Relaxed structures from a DFT study of Sb on Ga's site at the I2 stacking fault on (0001) in GaN (P63mc)

They can include metastable forms and reference structures, such as a clean host or a free molecule. Learned potentials proposed many of the starting structures, and made any amorphous part.

A guest at one site (Ga119N120Sb), relaxed in r2SCAN:
240
Lattice="9.551 -5.5143 0 0 11.0286 0 -1.5918 -0.9191 25.9299" pbc="T T T"
N 4.781 -2.754 1.946
N 7.964 -2.756 1.945
N 0.004 0.002 1.946
N 3.188 0.003 1.946
N 6.372 0.004 1.945
N 1.597 2.76 1.946
N 4.78 2.759 1.945
N 7.963 2.76 1.945
N 0.005 5.518 1.946
N 3.189 5.516 1.945
N 6.372 5.516 1.945
N 1.596 8.275 1.945
Ga 6.373 -3.675 2.582
Ga 1.597 -0.916 2.583
Ga 4.781 -0.916 2.583
Ga 7.964 -0.917 2.579
Ga 0.005 1.841 2.583
Ga 3.189 1.841 2.583
Ga 6.373 1.842 2.583
Ga 1.597 4.598 2.583
Ga 4.782 4.597 2.583
Ga 7.964 4.598 2.583
Ga 0.004 7.357 2.582
Ga 3.188 7.355 2.579
N 6.379 -3.674 4.531
N 1.602 -0.914 4.533
N 4.788 -0.914 4.533
N 7.97 -0.914 4.526
N 0.01 1.844 4.533
N 3.195 1.844 4.535
N 6.378 1.847 4.532
N 1.603 4.603 4.533
N 4.789 4.6 4.532
N 7.969 4.601 4.533
N 0.008 7.361 4.531
N 3.193 7.359 4.526
Ga 4.787 -2.756 5.163
Ga 7.967 -2.75 5.167
Ga 0.009 0.005 5.166
Ga 3.195 0.005 5.168
Ga 6.383 0.009 5.164
Ga 1.602 2.764 5.168
Ga 4.788 2.764 5.172
Ga 7.969 2.765 5.175
Ga 0.007 5.523 5.163
Ga 3.199 5.523 5.164
Ga 6.38 5.519 5.175
Ga 1.602 8.275 5.167
N 4.793 -2.759 7.11
N 7.969 -2.746 7.117
N 0.013 0.007 7.116
N 3.202 0.004 7.121
N 6.393 0.015 7.111
N 1.605 2.771 7.121
N 4.792 2.767 7.124
N 7.973 2.771 7.128
N 0.008 5.53 7.11
N 3.21 5.529 7.111
N 6.386 5.519 7.128
N 1.606 8.275 7.117
Ga 1.603 -0.916 7.745
Ga 4.811 -0.92 7.73
Ga 0.008 1.846 7.745
Ga 1.609 4.626 7.73
Ga 6.383 -3.671 7.762
Ga 7.978 -0.909 7.761
Ga 3.2 1.847 7.751
Ga 6.384 1.847 7.766
Ga 4.792 4.605 7.766
Ga 7.978 4.606 7.771
Ga 0.012 7.363 7.762
Ga 3.201 7.363 7.761
N 6.389 -3.675 9.714
N 1.605 -0.917 9.696
N 4.837 -0.931 9.664
N 7.986 -0.911 9.714
N 0.008 1.849 9.696
N 3.193 1.843 9.707
N 6.385 1.849 9.721
N 4.794 4.605 9.721
N 7.991 4.614 9.732
N 1.613 4.654 9.665
N 0.012 7.37 9.714
N 3.204 7.371 9.714
Ga 0.04 0.023 10.346
Ga 3.235 -0.032 10.261
Ga 1.59 2.817 10.261
Ga 4.802 -2.751 10.353
Ga 7.973 -2.748 10.353
Ga 6.393 0.006 10.353
Ga 4.787 2.764 10.355
Ga 7.977 2.773 10.362
Ga 0.019 5.534 10.353
Ga 3.202 5.533 10.353
Ga 6.39 5.521 10.362
Ga 1.607 8.279 10.353
N 3.347 -0.181 12.166
N 1.517 2.989 12.166
N 4.818 -2.798 12.309
N 7.955 -2.75 12.311
N 0.079 0.045 12.343
N 6.396 0.007 12.312
N 4.78 2.76 12.309
N 7.976 2.793 12.319
N 3.205 5.535 12.312
N 6.407 5.511 12.319
N -0.014 5.571 12.309
N 1.596 8.264 12.311
Ga 3.219 -1.923 12.947
Ga -0.056 3.749 12.947
Ga 7.974 -4.572 12.979
Ga 6.367 -1.833 12.96
Ga 4.796 0.908 12.95
Ga 7.96 0.955 12.962
Ga 3.185 3.699 12.95
Ga 6.373 3.679 12.964
Ga 1.596 6.43 12.96
Ga 4.807 6.416 12.962
Ga 0.028 9.192 12.979
Sb 1.822 1.052 13.062
N 7.931 -4.602 14.927
N 3.163 -1.852 14.912
N 6.349 -1.846 14.917
N 4.758 0.902 14.917
N 7.939 0.913 14.916
N -0.023 3.665 14.912
N 3.16 3.669 14.917
N 6.351 3.667 14.919
N 1.576 6.421 14.917
N 4.761 6.419 14.916
N -0.02 9.169 14.927
N 1.49 0.86 15.233
Ga 6.339 -3.684 15.567
Ga 1.562 -0.995 15.648
Ga 4.755 -0.932 15.567
Ga 7.936 -0.922 15.564
Ga -0.08 1.849 15.648
Ga 3.166 1.828 15.591
Ga 6.347 1.827 15.566
Ga 1.571 4.584 15.567
Ga 4.756 4.583 15.566
Ga 7.943 4.586 15.572
Ga -0.021 7.331 15.567
Ga 3.17 7.334 15.564
N 6.346 -3.685 17.519
N 4.757 -0.931 17.52
N 7.939 -0.923 17.516
N 3.179 1.835 17.542
N 6.351 1.829 17.517
N 1.572 4.585 17.52
N 4.76 4.585 17.517
N 7.945 4.587 17.524
N -0.019 7.338 17.519
N 3.17 7.337 17.516
N 1.579 -0.968 17.584
N -0.049 1.851 17.584
Ga 1.569 0.906 18.141
Ga 7.927 -4.607 18.185
Ga 3.18 -1.862 18.185
Ga 6.352 -1.847 18.159
Ga 4.763 0.908 18.167
Ga 7.94 0.911 18.16
Ga -0.023 3.685 18.185
Ga 3.168 3.67 18.167
Ga 6.35 3.666 18.159
Ga 1.577 6.424 18.159
Ga 4.759 6.42 18.16
Ga -0.026 9.168 18.185
N 7.94 -4.606 20.129
N 3.179 -1.85 20.129
N 6.357 -1.846 20.111
N 1.578 0.911 20.106
N 4.766 0.909 20.116
N 7.946 0.912 20.111
N -0.013 3.678 20.129
N 3.171 3.672 20.116
N 6.354 3.668 20.111
N 1.58 6.428 20.111
N 4.763 6.425 20.111
N -0.019 9.179 20.129
Ga 1.58 -0.925 20.747
Ga -0.011 1.831 20.747
Ga 3.169 1.829 20.745
Ga 6.352 -3.682 20.757
Ga 4.768 -0.926 20.757
Ga 7.945 -0.923 20.757
Ga 6.355 1.832 20.752
Ga 1.582 4.592 20.757
Ga 4.764 4.588 20.752
Ga 7.942 4.585 20.761
Ga -0.013 7.341 20.757
Ga 3.173 7.342 20.757
N 6.359 -3.679 22.705
N 1.585 -0.923 22.7
N 4.77 -0.923 22.705
N 7.95 -0.922 22.706
N -0.007 1.834 22.7
N 3.177 1.834 22.698
N 6.361 1.835 22.702
N 1.586 4.592 22.705
N 4.77 4.591 22.702
N 7.951 4.59 22.708
N -0.007 7.346 22.705
N 3.177 7.346 22.706
Ga 7.953 -4.598 23.339
Ga 3.177 -1.842 23.338
Ga 6.361 -1.841 23.343
Ga 1.585 0.915 23.336
Ga 4.768 0.917 23.338
Ga 7.952 0.916 23.342
Ga -0.006 3.672 23.338
Ga 3.178 3.671 23.338
Ga 6.36 3.672 23.342
Ga 1.586 6.429 23.343
Ga 4.769 6.428 23.342
Ga -0.005 9.187 23.339
N 7.959 -4.596 25.289
N 3.182 -1.839 25.288
N 6.366 -1.839 25.292
N 1.591 0.918 25.287
N 4.774 0.919 25.288
N 7.958 0.919 25.29
N -0.001 3.675 25.288
N 3.183 3.675 25.288
N 6.366 3.675 25.29
N 1.591 6.433 25.292
N 4.774 6.432 25.29
N -0.001 9.19 25.289
Ga 3.184 -3.676 25.926
Ga 6.367 -3.678 25.926
Ga -1.592 -0.919 25.926
Ga 1.591 -0.919 25.926
Ga 4.774 -0.919 25.925
Ga 0 1.838 25.926
Ga 3.183 1.837 25.925
Ga 6.366 1.838 25.926
Ga -1.592 4.595 25.926
Ga 1.592 4.594 25.925
Ga 4.775 4.594 25.926
Ga -0.001 7.353 25.926

A guest at one site (Ga119N120Sb), relaxed in r2SCAN:
240
Lattice="9.551 -5.5143 0 0 11.0286 0 -1.5918 -0.9191 25.9299" pbc="T T T"
N 4.774 -2.757 1.944
N 7.958 -2.759 1.944
N -0.001 -0.001 1.944
N 3.182 -0.001 1.943
N 6.365 -0.001 1.942
N 1.591 2.756 1.943
N 4.773 2.756 1.941
N 7.957 2.756 1.944
N -0.001 5.513 1.944
N 3.182 5.513 1.942
N 6.365 5.513 1.944
N 1.59 8.271 1.944
Ga 6.366 -3.677 2.575
Ga 1.591 -0.92 2.576
Ga 4.774 -0.92 2.576
Ga 7.957 -0.92 2.573
Ga -0.001 1.837 2.576
Ga 3.183 1.837 2.575
Ga 6.365 1.837 2.574
Ga 1.591 4.594 2.576
Ga 4.773 4.593 2.574
Ga 7.957 4.594 2.575
Ga -0.002 7.351 2.575
Ga 3.182 7.351 2.573
N 6.366 -3.678 4.526
N 1.59 -0.921 4.53
N 4.776 -0.921 4.529
N 7.958 -0.92 4.526
N -0.002 1.838 4.53
N 3.183 1.838 4.529
N 6.365 1.837 4.526
N 1.59 4.596 4.529
N 4.773 4.594 4.526
N 7.956 4.593 4.529
N -0.002 7.351 4.526
N 3.182 7.351 4.526
Ga 4.774 -2.761 5.16
Ga 7.955 -2.756 5.159
Ga -0.003 -0.002 5.158
Ga 3.184 -0.002 5.158
Ga 6.368 0 5.16
Ga 1.59 2.758 5.158
Ga 4.777 2.758 5.16
Ga 7.957 2.753 5.16
Ga -0.004 5.515 5.16
Ga 3.184 5.515 5.16
Ga 6.363 5.514 5.16
Ga 1.59 8.267 5.159
N 4.775 -2.764 7.112
N 7.952 -2.755 7.112
N -0.006 -0.004 7.112
N 3.186 -0.004 7.112
N 6.371 0.001 7.112
N 1.59 2.761 7.112
N 4.779 2.759 7.112
N 7.956 2.75 7.112
N -0.006 5.517 7.112
N 3.186 5.517 7.112
N 6.36 5.515 7.112
N 1.59 8.264 7.112
Ga 1.59 -0.927 7.731
Ga 4.786 -0.927 7.735
Ga -0.007 1.84 7.731
Ga 3.188 1.84 7.731
Ga 1.59 4.608 7.735
Ga 7.946 4.587 7.735
Ga 6.366 -3.679 7.754
Ga 7.959 -0.919 7.754
Ga 6.366 1.835 7.754
Ga 4.772 4.595 7.754
Ga -0.003 7.352 7.754
Ga 3.184 7.352 7.754
N 6.369 -3.682 9.71
N 1.59 -0.926 9.684
N 4.796 -0.933 9.682
N 7.963 -0.921 9.71
N -0.006 1.84 9.684
N 3.187 1.84 9.685
N 6.363 1.833 9.711
N 1.59 4.62 9.682
N 4.769 4.594 9.711
N 7.936 4.581 9.682
N -0.004 7.356 9.71
N 3.184 7.356 9.71
Ga 4.779 -2.76 10.347
Ga 7.958 -2.759 10.345
Ga -0.02 -0.012 10.263
Ga 3.201 -0.012 10.263
Ga 6.37 -0.005 10.347
Ga 1.59 2.778 10.263
Ga 4.773 2.756 10.346
Ga 7.952 2.754 10.347
Ga 0 5.519 10.347
Ga 3.181 5.519 10.347
Ga 6.361 5.509 10.347
Ga 1.59 8.271 10.345
N -0.072 -0.042 12.205
N 3.252 -0.042 12.204
N 1.59 2.837 12.205
N 4.783 -2.763 12.305
N 7.96 -2.759 12.304
N 6.375 -0.007 12.305
N 4.772 2.755 12.304
N 7.948 2.751 12.305
N -0.001 5.524 12.305
N 3.182 5.523 12.305
N 6.357 5.508 12.305
N 1.59 8.273 12.304
Ga 7.926 -4.591 12.958
Ga 3.193 -1.87 12.958
Ga 6.366 -1.84 12.963
Ga 4.806 0.924 12.958
Ga 7.958 0.918 12.958
Ga -0.022 3.7 12.958
Ga 3.203 3.7 12.958
Ga 6.365 3.675 12.963
Ga 1.59 6.433 12.963
Ga 4.774 6.432 12.958
Ga -0.013 9.159 12.958
Sb 1.59 0.918 13.06
N 7.965 -4.594 14.908
N 3.177 -1.834 14.908
N 6.363 -1.838 14.913
N 4.767 0.92 14.908
N 7.958 0.918 14.906
N 0 3.668 14.908
N 3.18 3.668 14.908
N 6.368 3.677 14.913
N 1.59 6.429 14.913
N 4.774 6.432 14.906
N 0.004 9.195 14.908
Ga 6.363 -3.678 15.567
Ga 4.768 -0.917 15.575
Ga 7.957 -0.917 15.567
Ga 6.369 1.837 15.567
Ga 1.59 4.588 15.575
Ga 4.775 4.597 15.567
Ga 7.963 4.597 15.575
Ga -0.004 7.349 15.567
Ga 3.184 7.349 15.567
Ga 1.59 -0.97 15.677
N 1.59 0.918 15.713
Ga -0.045 1.862 15.677
Ga 3.225 1.862 15.677
N 6.35 -3.675 17.513
N 4.771 -0.918 17.523
N 7.948 -0.907 17.513
N 6.382 1.839 17.513
N 1.59 4.591 17.523
N 4.784 4.607 17.513
N 7.961 4.596 17.523
N -0.008 7.336 17.513
N 3.188 7.336 17.513
N 1.59 -1.034 17.617
N -0.1 1.894 17.617
N 3.281 1.894 17.617
Ga 1.59 0.918 17.967
Ga 7.925 -4.597 18.2
Ga 3.199 -1.867 18.2
Ga 6.367 -1.84 18.159
Ga 4.807 0.917 18.2
Ga 7.958 0.918 18.163
Ga -0.017 3.704 18.2
Ga 3.197 3.704 18.2
Ga 6.365 3.675 18.159
Ga 1.59 6.433 18.159
Ga 4.774 6.432 18.163
Ga -0.019 9.162 18.2
N 1.59 0.918 20.043
N 7.942 -4.606 20.14
N 3.198 -1.848 20.14
N 6.371 -1.842 20.111
N 4.79 0.909 20.14
N 7.958 0.918 20.114
N -0.001 3.693 20.14
N 3.182 3.693 20.14
N 6.361 3.672 20.111
N 1.59 6.438 20.111
N 4.774 6.432 20.114
N -0.018 9.181 20.14
Ga 1.59 -0.901 20.716
Ga 0.015 1.827 20.716
Ga 3.165 1.827 20.716
Ga 6.362 -3.676 20.762
Ga 4.782 -0.925 20.766
Ga 7.954 -0.918 20.762
Ga 6.37 1.839 20.762
Ga 1.59 4.604 20.766
Ga 4.777 4.597 20.762
Ga 7.949 4.589 20.766
Ga -0.002 7.347 20.762
Ga 3.183 7.347 20.762
N 6.363 -3.675 22.71
N 1.59 -0.918 22.685
N 4.777 -0.922 22.713
N 7.954 -0.919 22.71
N 0 1.836 22.685
N 3.18 1.836 22.685
N 6.369 1.84 22.71
N 1.59 4.598 22.713
N 4.778 4.596 22.71
N 7.955 4.593 22.713
N -0.001 7.347 22.71
N 3.181 7.347 22.71
Ga 7.962 -4.593 23.331
Ga 3.177 -1.837 23.33
Ga 6.365 -1.839 23.347
Ga 1.59 0.918 23.323
Ga 4.769 0.921 23.33
Ga 7.958 0.918 23.345
Ga -0.002 3.669 23.33
Ga 3.183 3.67 23.33
Ga 6.366 3.676 23.347
Ga 1.59 6.432 23.347
Ga 4.774 6.432 23.345
Ga 0.003 9.192 23.331
N 7.959 -4.595 25.286
N 3.18 -1.839 25.285
N 6.366 -1.839 25.295
N 1.59 0.918 25.281
N 4.773 0.919 25.285
N 7.958 0.918 25.294
N -0.002 3.673 25.285
N 3.183 3.674 25.285
N 6.366 3.675 25.295
N 1.59 6.433 25.295
N 4.774 6.432 25.294
N 0 9.19 25.286
Ga 3.182 -3.675 25.922
Ga 6.368 -3.678 25.923
Ga -1.591 -0.919 25.92
Ga 1.59 -0.919 25.919
Ga 4.772 -0.919 25.918
Ga 0 1.836 25.919
Ga 3.181 1.836 25.917
Ga 6.364 1.836 25.922
Ga -1.591 4.593 25.922
Ga 1.59 4.592 25.918
Ga 4.772 4.593 25.922
Ga -0.002 7.354 25.923

A guest at one site (Ga119N120Sb), relaxed in r2SCAN:
240
Lattice="9.551 -5.5143 0 0 11.0286 0 -1.5918 -0.9191 25.9299" pbc="T T T"
N 4.772 -2.753 1.944
N 7.956 -2.755 1.945
N -0.004 0.003 1.945
N 3.18 0.003 1.945
N 6.363 0.002 1.943
N 1.588 2.76 1.945
N 4.771 2.759 1.942
N 7.954 2.76 1.944
N -0.004 5.516 1.945
N 3.179 5.518 1.944
N 6.363 5.518 1.945
N 1.589 8.275 1.943
Ga 6.363 -3.672 2.581
Ga 1.588 -0.916 2.581
Ga 4.772 -0.916 2.581
Ga 7.953 -0.916 2.581
Ga -0.004 1.841 2.583
Ga 3.18 1.841 2.581
Ga 6.362 1.839 2.58
Ga 1.587 4.599 2.581
Ga 4.771 4.598 2.577
Ga 7.954 4.598 2.581
Ga -0.004 7.356 2.578
Ga 3.181 7.357 2.58
N 6.357 -3.667 4.531
N 1.582 -0.914 4.532
N 4.767 -0.913 4.531
N 7.947 -0.914 4.531
N -0.01 1.845 4.534
N 3.175 1.845 4.532
N 6.357 1.84 4.529
N 1.582 4.603 4.532
N 4.766 4.6 4.525
N 7.948 4.601 4.532
N -0.008 7.359 4.525
N 3.177 7.361 4.529
Ga 4.766 -2.749 5.173
Ga 7.948 -2.75 5.171
Ga -0.011 0.005 5.167
Ga 3.175 0.005 5.165
Ga 6.356 0.005 5.174
Ga 1.583 2.765 5.167
Ga 4.768 2.765 5.166
Ga 7.949 2.759 5.162
Ga -0.015 5.523 5.163
Ga 3.178 5.524 5.162
Ga 6.353 5.524 5.163
Ga 1.582 8.275 5.166
N 4.763 -2.743 7.126
N 7.943 -2.747 7.123
N -0.018 0.004 7.119
N 3.171 0.008 7.114
N 6.349 0.005 7.126
N 1.58 2.771 7.119
N 4.766 2.768 7.116
N 7.942 2.756 7.108
N -0.025 5.529 7.109
N 3.177 5.531 7.108
N 6.342 5.53 7.109
N 1.578 8.275 7.116
Ga 1.582 -0.916 7.744
Ga -0.015 1.848 7.749
Ga 3.177 1.846 7.744
Ga 1.576 4.627 7.728
Ga 7.925 4.594 7.728
Ga 6.352 -3.667 7.764
Ga 4.757 -0.908 7.77
Ga 7.944 -0.909 7.764
Ga 6.353 1.844 7.761
Ga 4.758 4.605 7.759
Ga -0.017 7.364 7.759
Ga 3.172 7.363 7.761
N 6.35 -3.665 9.719
N 1.579 -0.917 9.694
N 4.744 -0.9 9.73
N 7.941 -0.909 9.719
N -0.008 1.843 9.706
N 3.176 1.849 9.694
N 6.347 1.839 9.712
N 4.749 4.604 9.713
N 7.898 4.584 9.663
N 1.572 4.655 9.663
N -0.02 7.372 9.713
N 3.173 7.371 9.712
Ga -0.051 -0.032 10.259
Ga 3.145 0.023 10.345
Ga 1.595 2.818 10.259
Ga 7.949 -2.75 10.353
Ga 4.759 -2.741 10.361
Ga 6.346 0.007 10.361
Ga 4.762 2.766 10.352
Ga 7.933 2.763 10.351
Ga -0.018 5.534 10.352
Ga 3.166 5.535 10.351
Ga 6.342 5.521 10.352
Ga 1.578 8.279 10.352
N -0.163 -0.181 12.164
N 1.668 2.989 12.165
N 7.956 -2.755 12.307
N 4.76 -2.721 12.318
N 3.105 0.046 12.342
N 6.329 -0.003 12.318
N 7.917 2.717 12.308
N 4.781 2.765 12.31
N -0.02 5.536 12.31
N 6.339 5.522 12.31
N 3.198 5.572 12.308
N 1.588 8.264 12.31
Ga 7.939 -4.606 12.949
Ga 0 3.7 12.949
Ga 3.24 3.75 12.946
Ga -0.035 9.106 12.946
Ga 3.157 -1.837 12.978
Ga 6.363 -1.835 12.962
Ga 4.761 0.943 12.978
Ga 7.929 0.902 12.96
Ga 6.369 3.682 12.959
Ga 1.588 6.43 12.959
Ga 4.776 6.469 12.96
Sb 1.362 1.052 13.06
N 7.978 -4.612 14.916
N 3.205 -1.86 14.925
N 6.384 -1.847 14.918
N 4.805 0.913 14.925
N 7.975 0.905 14.915
N 0.025 3.669 14.916
N 3.207 3.666 14.911
N 6.386 3.668 14.915
N 1.609 6.422 14.915
N 4.796 6.428 14.915
N 0.022 9.176 14.911
N 1.695 0.861 15.231
Ga 6.389 -3.687 15.564
Ga 1.623 -0.994 15.647
Ga 4.793 -0.928 15.571
Ga 7.98 -0.931 15.564
Ga 0.019 1.828 15.59
Ga 3.265 1.85 15.647
Ga 6.397 1.831 15.565
Ga 1.614 4.584 15.566
Ga 4.799 4.593 15.563
Ga 7.98 4.583 15.566
Ga 0.015 7.334 15.563
Ga 3.206 7.331 15.565
N 6.385 -3.685 17.516
N 4.791 -0.927 17.523
N 7.976 -0.929 17.516
N 0.006 1.835 17.541
N 6.39 1.829 17.517
N 1.612 4.585 17.519
N 4.796 4.591 17.515
N 7.979 4.584 17.519
N 0.015 7.337 17.515
N 3.203 7.338 17.517
N 1.606 -0.967 17.583
N 3.233 1.851 17.583
Ga 1.616 0.906 18.14
Ga 7.973 -4.606 18.165
Ga 3.211 -1.86 18.183
Ga 6.386 -1.848 18.158
Ga 4.809 0.908 18.183
Ga 7.977 0.906 18.158
Ga 0.017 3.67 18.165
Ga 3.207 3.685 18.183
Ga 6.384 3.668 18.158
Ga 1.608 6.424 18.158
Ga 4.796 6.425 18.158
Ga 0.004 9.166 18.183
N 7.97 -4.605 20.114
N 3.204 -1.849 20.127
N 6.382 -1.846 20.109
N 1.606 0.911 20.104
N 4.796 0.908 20.127
N 7.973 0.911 20.11
N 0.014 3.673 20.114
N 3.197 3.679 20.128
N 6.379 3.669 20.11
N 1.604 6.428 20.11
N 4.79 6.427 20.11
N 0.005 9.179 20.128
Ga 1.604 -0.925 20.745
Ga 0.016 1.83 20.744
Ga 3.195 1.831 20.745
Ga 6.38 -3.682 20.75
Ga 4.793 -0.929 20.76
Ga 7.972 -0.926 20.75
Ga 6.384 1.833 20.755
Ga 1.603 4.592 20.756
Ga 4.791 4.591 20.756
Ga 7.968 4.588 20.756
Ga 0.012 7.342 20.756
Ga 3.197 7.342 20.755
N 6.375 -3.679 22.7
N 1.599 -0.923 22.698
N 4.785 -0.924 22.707
N 7.966 -0.923 22.7
N 0.008 1.834 22.697
N 3.191 1.834 22.698
N 6.377 1.836 22.704
N 1.598 4.592 22.704
N 4.785 4.592 22.704
N 7.965 4.592 22.704
N 0.008 7.346 22.704
N 3.191 7.346 22.703
Ga 7.967 -4.598 23.337
Ga 3.19 -1.842 23.337
Ga 6.376 -1.842 23.34
Ga 1.599 0.915 23.335
Ga 4.783 0.917 23.337
Ga 7.967 0.914 23.341
Ga 0.007 3.671 23.337
Ga 3.191 3.672 23.336
Ga 6.375 3.673 23.342
Ga 1.599 6.429 23.342
Ga 4.784 6.43 23.34
Ga 0.008 9.187 23.336
N 7.962 -4.595 25.287
N 3.185 -1.839 25.287
N 6.37 -1.839 25.289
N 1.593 0.918 25.286
N 4.778 0.919 25.287
N 7.961 0.918 25.29
N 0.002 3.675 25.287
N 3.186 3.676 25.287
N 6.37 3.676 25.291
N 1.594 6.433 25.29
N 4.778 6.433 25.289
N 0.002 9.19 25.287
Ga 3.186 -3.676 25.925
Ga 6.37 -3.677 25.926
Ga -1.59 -0.919 25.925
Ga 1.593 -0.919 25.924
Ga 4.777 -0.919 25.923
Ga 0.002 1.838 25.924
Ga 3.185 1.837 25.923
Ga 6.368 1.838 25.925
Ga -1.59 4.594 25.925
Ga 1.593 4.595 25.924
Ga 4.777 4.595 25.925
Ga 0.002 7.353 25.924
